Relaxed point defects in Y12Cu5Sb (Immm)

Each is one defect in a periodic cell, named by the atoms that it adds and removes. Nearby atoms may have rearranged, and its site needn't be the most stable one. Unless it was free, the lattice is the bulk crystal's, which may come from another functional.

One Y vacancy (Cu15Sb3Y35), relaxed in PBEsol:
53
Lattice="0 9.5157 0 0 0 -10.1168 -13.9056 -23.7893 15.1752" pbc="T T T"
Cu 0 3.195 -10.072
Cu 0 5.864 -10.09
Cu 0 0.187 -10.038
Y 0 7.595 -8.006
Y -2.642 0.096 -6.92
Cu 0 4.976 -6.248
Cu -4.565 -4.816 -5.061
Cu -4.552 -1.273 -5.079
Cu -4.572 1.367 -5.072
Y -2.002 3.062 -5.072
Y -1.994 -2.994 -5.045
Sb 0 9.365 -4.966
Cu 0 4.692 -3.843
Y -2.799 -0.006 -3.208
Y -4.625 -6.592 -2.775
Y -4.65 -2.938 -2.834
Y 0 1.818 -2.308
Y 0 7.691 -2.059
Y -7.485 -4.759 -1.822
Y -1.818 4.729 -1.806
Cu -4.642 0 -1.194
Y -6.662 -11.224 0.008
Y -6.642 -7.813 -0.012
Sb -4.65 -4.733 0.008
Y -2.713 -1.788 0.014
Y -2.565 1.66 0.029
Cu -4.599 -0.017 1.255
Y -7.486 -4.751 1.81
Y -1.805 4.62 1.848
Y -9.255 -7.696 2.225
Y -9.281 -11.35 2.283
Y -4.671 -6.578 2.771
Y -4.602 -2.905 2.827
Y -6.42 -9.517 3.237
Y -12.087 -19.061 3.252
Cu -9.264 -14.274 3.864
Y -7.264 -3.055 5.047
Y -11.193 -16.062 5.073
Y -11.341 -12.614 5.088
Sb -9.255 -9.491 5.067
Y -7.244 -6.466 5.066
Cu -9.307 -14.29 6.313
Y -12.101 -19.169 6.907
Y -6.42 -9.509 6.868
Y -9.235 -11.336 7.829
Y -9.304 -7.662 7.885
Y -11.263 -14.177 8.255
Y -11.911 -17.268 10.13
Cu -9.354 -15.547 10.096
Cu -9.334 -12.906 10.103
Y -11.904 -11.212 10.103
Cu -9.34 -9.574 10.114
Y -11.107 -14.279 11.967

One Cu vacancy (Cu14Sb3Y36), relaxed in PBEsol:
53
Lattice="0 9.5157 0 0 0 -10.1168 -13.9056 -23.7893 15.1752" pbc="T T T"
Y -2.839 0 -6.885
Y -2.043 -3.049 -5.057
Y -2.043 3.049 -5.057
Cu -0.004 4.758 -3.863
Y -2.857 0 -3.24
Y -4.667 -6.568 -2.757
Y -4.667 -2.948 -2.757
Y -1.796 4.758 -1.826
Cu -4.653 0 -1.207
Y -6.687 -11.242 0.002
Y -6.687 -7.789 0.002
Sb -4.668 -4.758 -0.002
Y -2.592 -1.709 0.002
Y -2.592 1.709 0.002
Cu -9.27 -9.516 0.08
Cu -4.632 0 1.195
Y -1.778 4.758 1.818
Y -7.523 -4.758 1.884
Y -9.27 -11.34 2.32
Y -9.27 -7.691 2.32
Y -4.64 -6.569 2.765
Y -4.64 -2.946 2.765
Y -12.112 -19.031 3.223
Y -6.429 -9.516 3.223
Cu -9.27 -14.274 4.082
Cu -13.9 -20.408 5.054
Cu -13.9 -17.655 5.054
Y -11.307 -15.993 5.061
Cu -13.833 -14.274 5.068
Y -11.307 -12.554 5.061
Sb -9.27 -9.516 5.066
Y -7.234 -6.478 5.061
Cu -4.708 -4.758 5.068
Y -7.234 -3.038 5.061
Cu -4.641 -1.376 5.054
Cu -4.641 1.376 5.054
Y -12.104 -19.031 6.856
Y -6.437 -9.516 6.856
Y -13.873 -21.979 7.36
Y -13.873 -16.084 7.36
Y -9.27 -11.27 7.874
Y -9.27 -7.761 7.874
Y -10.984 -14.274 8.21
Y -7.557 -4.758 8.21
Cu -13.888 -19.031 8.91
Y -11.854 -17.305 10.119
Cu -9.27 -15.627 10.11
Sb -13.873 -14.274 10.115
Cu -9.27 -12.92 10.11
Y -11.854 -11.242 10.119
Y -11.018 -14.274 12.001
Y -13.901 -21.978 12.882
Y -13.901 -16.085 12.882

One Sb vacancy (Cu15Sb2Y36), relaxed in PBEsol:
53
Lattice="0 9.5157 0 0 0 -10.1168 -13.9056 -23.7893 15.1752" pbc="T T T"
Y -0.001 1.82 -7.826
Y -0.001 7.696 -7.826
Y -2.841 0 -6.883
Cu -4.597 -4.758 -5.058
Y -2.042 -3.05 -5.058
Sb 0 0 -5.058
Y -2.042 3.05 -5.058
Y -2.841 0 -3.233
Y -4.634 -6.578 -2.767
Y -4.634 -2.938 -2.767
Y -0.001 1.82 -2.291
Y -0.001 7.696 -2.291
Y -7.484 -4.758 -1.822
Y -1.794 4.758 -1.825
Cu -4.639 0 -1.2
Y -6.687 -11.227 0
Y -6.687 -7.805 0
Sb -4.635 -4.758 0
Y -2.593 -1.708 0
Cu -0.038 0 0
Y -2.593 1.708 0
Cu 0 3.394 0
Cu 0 6.121 0
Cu -4.639 0 1.2
Y -7.484 -4.758 1.822
Y -1.794 4.758 1.825
Y -9.27 -11.336 2.293
Y -9.27 -7.696 2.293
Y -4.634 -6.578 2.767
Y -4.634 -2.938 2.767
Y -12.12 -19.031 3.227
Y -6.42 -9.516 3.227
Cu -9.27 -14.274 3.86
Y -11.34 -15.954 5.058
Y -11.34 -12.593 5.058
Y -7.201 -6.438 5.058
Y -7.201 -3.077 5.058
Cu -4.635 -1.364 5.058
Cu -4.635 1.364 5.058
Cu -9.27 -14.274 6.257
Y -12.12 -19.031 6.89
Y -6.42 -9.516 6.89
Y -9.27 -11.336 7.824
Y -9.27 -7.696 7.824
Y -11.056 -14.274 8.295
Cu -13.902 -19.031 8.917
Y -11.854 -17.321 10.117
Cu -9.27 -15.66 10.117
Cu -9.27 -12.888 10.117
Y -11.854 -11.227 10.117
Cu -9.27 -9.516 10.117
Cu -13.902 -19.031 11.317
Y -11.056 -14.274 11.939
